Relaxed crystal structures

TaCoB (P-62m), no spin, relaxed in r2SCAN:
{"group": "P-62m", "cell": {"a": 5.802, "c": 3.317}, "sites": [["Ta", "3g", 0.5862, 0, 0.5], ["Co", "3f", 0.2393, 0, 0], ["B", "2c", "1/3", "2/3", 0], ["B", "1b", 0, 0, 0.5]]}

WMoB (P4/mbm), relaxed in r2SCAN:
{"group": "P4/mbm", "cell": {"a": 5.551, "c": 4.755}, "sites": [["Mo", "4g", 0.1693, 0.6693, 0], ["W", "4h", 0.3295, 0.8295, 0.5], ["B", "4e", 0, 0, 0.2541]]}

CoNiB (Pnma), relaxed in r2SCAN:
{"group": "Pnma", "cell": {"a": 5.2, "b": 3.234, "c": 6.226}, "sites": [["Co", "4c", 0.0263, 0.25, 0.669], ["Ni", "4c", 0.1461, 0.25, 0.065], ["B", "4c", 0.7503, 0.25, 0.1203]]}

FeNiB (Pnma), relaxed in r2SCAN:
{"group": "Pnma", "cell": {"a": 5.522, "b": 3.096, "c": 6.335}, "sites": [["Fe", "4c", 0.0255, 0.25, 0.6646], ["Ni", "4c", 0.146, 0.25, 0.0633], ["B", "4c", 0.7667, 0.25, 0.1313]]}

CoNiB (Ima2), relaxed in r2SCAN:
{"group": "Ima2", "cell": {"a": 4.182, "b": 4.956, "c": 4.968}, "sites": [["Co", "4b", 0.25, 0.6713, 0.167], ["Ni", "4b", 0.25, 0.3323, 0.8352], ["B", "4a", 0, 0, -0.0005]]}
